Relaxed structures: Fm-3m CaO(100) on Pnnm CaBr2(100)

8 cells of CaO(100) on 3 of CaBr2(100), with [011] along [010]; the film is strained by +1.7% and −4.1% in the plane and +0.7% along its normal. The learned potential PET-MAD placed the film on the substrate, for up to three pairs of terminations. DFT then relaxed up to 6 Å on each side of the interface, with the rest of the substrate held and the rest of the film rigid, and the same atoms of each slab alone.

The interface (36 Br, 82 Ca and 64 O atoms), relaxed in r2SCAN+rVV10:
182
Lattice="0 6.8963 0 -12.9992 0 0 0 0 53.76" pbc="T T F"
Br -8.667 2.898 7.022
Br -4.333 2.898 7.022
Br 0 2.898 7.022
Ca -10.832 3.378 8.736
Ca -6.499 3.378 8.736
Ca -2.166 3.378 8.736
Br -10.834 0.948 10.296
Br -6.501 0.948 10.296
Br -2.168 0.948 10.296
Br -8.666 4.471 10.378
Br -4.333 4.471 10.378
Br 0 4.471 10.378
Ca -8.668 6.867 11.967
Ca -4.335 6.867 11.967
Ca -0.002 6.867 11.967
Br -10.833 5.697 13.46
Br -6.5 5.697 13.46
Br -2.167 5.697 13.46
Br -8.666 2.249 13.788
Br -4.333 2.249 13.788
Br 0 2.249 13.788
Ca -10.833 3.448 15.273
Ca -6.5 3.448 15.273
Ca -2.167 3.448 15.273
Br -8.666 4.648 16.758
Br -4.333 4.648 16.758
Br 0 4.648 16.758
Br -10.833 1.199 17.086
Br -6.5 1.199 17.086
Br -2.167 1.199 17.086
Ca -8.666 0 18.571
Ca -4.333 0 18.571
Ca 0 0 18.571
Br -10.833 5.697 20.056
Br -6.5 5.697 20.056
Br -2.167 5.697 20.056
Br -8.666 2.249 20.383
Br -4.333 2.249 20.383
Br 0 2.249 20.383
Ca -10.832 3.426 21.859
Ca -6.499 3.427 21.865
Ca -2.167 3.428 21.866
Br -4.333 4.518 23.438
Br -12.993 4.501 23.452
Br -8.67 4.495 23.457
Br -10.832 1.118 23.592
Br -6.491 1.138 23.628
Br -2.17 1.145 23.638
Ca -12.995 6.802 25.145
Ca -8.665 6.803 25.138
Ca -4.331 6.793 25.173
Br -6.507 5.916 26.705
Br -2.157 5.897 26.696
Br -10.829 6.038 26.757
O -7.51 1.033 29.934
O -4.252 1.031 29.908
O -0.993 1.032 29.929
Ca -12.37 2.755 29.941
Ca -9.13 2.755 29.943
Ca -5.882 2.757 29.919
Ca -2.622 2.757 29.916
O -4.252 4.472 29.94
Ca -12.368 6.195 29.911
Ca -9.133 6.195 29.914
Ca -5.883 6.195 29.89
Ca -2.621 6.195 29.888
O -10.75 1.036 29.959
O -10.75 4.466 29.976
O -7.51 4.469 29.96
O -0.993 4.47 29.956
Ca -10.751 1.025 32.298
Ca -7.5 1.024 32.291
Ca -4.251 1.023 32.282
Ca -1.003 1.024 32.289
O -12.379 2.749 32.295
O -9.124 2.749 32.297
O -5.874 2.748 32.281
O -2.628 2.748 32.279
Ca -10.751 4.477 32.302
Ca -7.5 4.478 32.295
Ca -4.251 4.479 32.286
Ca -1.003 4.478 32.293
O -12.377 6.201 32.286
O -9.125 6.2 32.287
O -5.875 6.202 32.279
O -2.628 6.202 32.278
O -10.751 1.027 34.691
O -7.501 1.027 34.691
O -4.251 1.027 34.691
O -1.002 1.027 34.691
Ca -12.376 2.751 34.691
Ca -9.126 2.751 34.691
Ca -5.876 2.751 34.691
Ca -2.627 2.751 34.691
O -10.751 4.475 34.691
O -7.501 4.475 34.691
O -4.251 4.475 34.691
O -1.002 4.475 34.691
Ca -12.376 6.199 34.691
Ca -9.126 6.199 34.691
Ca -5.876 6.199 34.691
Ca -2.627 6.199 34.691
Ca -10.751 1.027 37.105
Ca -7.501 1.027 37.105
Ca -4.251 1.027 37.105
Ca -1.002 1.027 37.105
O -12.376 2.751 37.105
O -9.126 2.751 37.105
O -5.876 2.751 37.105
O -2.627 2.751 37.105
Ca -10.751 4.475 37.105
Ca -7.501 4.475 37.105
Ca -4.251 4.475 37.105
Ca -1.002 4.475 37.105
O -12.376 6.199 37.105
O -9.126 6.199 37.105
O -5.876 6.199 37.105
O -2.627 6.199 37.105
O -10.751 1.027 39.518
O -7.501 1.027 39.518
O -4.251 1.027 39.518
O -1.002 1.027 39.518
Ca -12.376 2.751 39.518
Ca -9.126 2.751 39.518
Ca -5.876 2.751 39.518
Ca -2.627 2.751 39.518
O -10.751 4.475 39.518
O -7.501 4.475 39.518
O -4.251 4.475 39.518
O -1.002 4.475 39.518
Ca -12.376 6.199 39.518
Ca -9.126 6.199 39.518
Ca -5.876 6.199 39.518
Ca -2.627 6.199 39.518
Ca -10.751 1.027 41.932
Ca -7.501 1.027 41.932
Ca -4.251 1.027 41.932
Ca -1.002 1.027 41.932
O -12.376 2.751 41.932
O -9.126 2.751 41.932
O -5.876 2.751 41.932
O -2.627 2.751 41.932
Ca -10.751 4.475 41.932
Ca -7.501 4.475 41.932
Ca -4.251 4.475 41.932
Ca -1.002 4.475 41.932
O -12.376 6.199 41.932
O -9.126 6.199 41.932
O -5.876 6.199 41.932
O -2.627 6.199 41.932
O -10.752 1.026 44.321
O -7.502 1.026 44.321
O -4.252 1.026 44.321
O -1.002 1.026 44.321
Ca -12.375 2.75 44.333
Ca -9.125 2.75 44.333
Ca -5.875 2.75 44.333
Ca -2.625 2.75 44.333
O -10.752 4.474 44.321
O -7.502 4.474 44.321
O -4.252 4.474 44.321
O -1.002 4.474 44.321
Ca -12.375 6.198 44.333
Ca -9.125 6.198 44.333
Ca -5.875 6.198 44.333
Ca -2.625 6.198 44.333
Ca -10.75 1.023 46.715
Ca -7.5 1.023 46.715
Ca -4.25 1.023 46.715
Ca -1 1.023 46.715
O -12.377 2.748 46.679
O -9.127 2.748 46.679
O -5.877 2.748 46.679
O -2.627 2.748 46.679
Ca -10.75 4.472 46.715
Ca -7.5 4.472 46.715
Ca -4.25 4.472 46.715
Ca -1 4.472 46.715
O -12.377 6.196 46.679
O -9.127 6.196 46.679
O -5.877 6.196 46.679
O -2.627 6.196 46.679

The strained slab of Fm-3m CaO(100) alone (64 Ca and 64 O atoms), relaxed in r2SCAN+rVV10:
128
Lattice="0 6.8963 0 -12.9992 0 0 0 0 30.24" pbc="T T F"
Ca -9.125 2.75 6.729
Ca -5.875 2.75 6.729
Ca -2.626 2.75 6.729
Ca -12.375 2.75 6.729
Ca -12.375 6.198 6.728
Ca -9.125 6.198 6.728
Ca -5.875 6.198 6.729
Ca -2.626 6.198 6.729
O -10.751 1.026 6.752
O -7.501 1.026 6.752
O -4.251 1.026 6.752
O -1.001 1.026 6.752
O -10.75 4.474 6.752
O -7.501 4.474 6.752
O -4.251 4.474 6.752
O -1.001 4.474 6.752
Ca -10.75 1.026 9.103
Ca -7.501 1.026 9.103
Ca -4.251 1.027 9.103
Ca -1.001 1.026 9.103
O -12.375 2.751 9.093
O -9.126 2.75 9.093
O -5.876 2.75 9.093
O -2.626 2.75 9.093
Ca -10.75 4.474 9.103
Ca -7.501 4.474 9.103
Ca -4.251 4.475 9.103
Ca -1.001 4.475 9.103
O -12.375 6.199 9.093
O -9.126 6.199 9.093
O -5.876 6.199 9.093
O -2.626 6.199 9.093
O -10.75 1.027 11.501
O -7.501 1.027 11.501
O -4.251 1.027 11.501
O -1.001 1.027 11.501
Ca -12.375 2.751 11.501
Ca -9.126 2.751 11.501
Ca -5.876 2.751 11.501
Ca -2.626 2.751 11.501
O -10.75 4.475 11.501
O -7.501 4.475 11.501
O -4.251 4.475 11.501
O -1.001 4.475 11.501
Ca -12.375 6.199 11.501
Ca -9.126 6.199 11.501
Ca -5.876 6.199 11.501
Ca -2.626 6.199 11.501
Ca -10.75 1.027 13.915
Ca -7.501 1.027 13.915
Ca -4.251 1.027 13.915
Ca -1.001 1.027 13.915
O -12.375 2.751 13.915
O -9.126 2.751 13.915
O -5.876 2.751 13.915
O -2.626 2.751 13.915
Ca -10.75 4.475 13.915
Ca -7.501 4.475 13.915
Ca -4.251 4.475 13.915
Ca -1.001 4.475 13.915
O -12.375 6.199 13.915
O -9.126 6.199 13.915
O -5.876 6.199 13.915
O -2.626 6.199 13.915
O -10.75 1.027 16.328
O -7.501 1.027 16.328
O -4.251 1.027 16.328
O -1.001 1.027 16.328
Ca -12.375 2.751 16.328
Ca -9.126 2.751 16.328
Ca -5.876 2.751 16.328
Ca -2.626 2.751 16.328
O -10.75 4.475 16.328
O -7.501 4.475 16.328
O -4.251 4.475 16.328
O -1.001 4.475 16.328
Ca -12.375 6.199 16.328
Ca -9.126 6.199 16.328
Ca -5.876 6.199 16.328
Ca -2.626 6.199 16.328
Ca -10.75 1.027 18.742
Ca -7.501 1.027 18.742
Ca -4.251 1.027 18.742
Ca -1.001 1.027 18.742
O -12.375 2.751 18.742
O -9.126 2.751 18.742
O -5.876 2.751 18.742
O -2.626 2.751 18.742
Ca -10.75 4.475 18.742
Ca -7.501 4.475 18.742
Ca -4.251 4.475 18.742
Ca -1.001 4.475 18.742
O -12.375 6.199 18.742
O -9.126 6.199 18.742
O -5.876 6.199 18.742
O -2.626 6.199 18.742
O -10.751 1.026 21.131
O -7.501 1.026 21.131
O -4.251 1.026 21.131
O -1.001 1.026 21.131
Ca -12.374 2.75 21.143
Ca -9.124 2.75 21.143
Ca -5.875 2.75 21.143
Ca -2.625 2.75 21.143
O -10.751 4.475 21.131
O -7.501 4.475 21.131
O -4.251 4.475 21.131
O -1.001 4.475 21.131
Ca -12.374 6.198 21.143
Ca -9.124 6.198 21.143
Ca -5.875 6.198 21.143
Ca -2.625 6.198 21.143
Ca -10.749 1.024 23.524
Ca -7.499 1.024 23.524
Ca -4.25 1.024 23.524
Ca -1 1.024 23.524
O -12.376 2.748 23.489
O -9.126 2.748 23.489
O -5.876 2.748 23.489
O -2.627 2.748 23.489
Ca -10.749 4.472 23.524
Ca -7.499 4.472 23.524
Ca -4.25 4.472 23.524
Ca -1 4.472 23.524
O -12.376 6.196 23.489
O -9.126 6.196 23.489
O -5.876 6.196 23.489
O -2.627 6.196 23.489
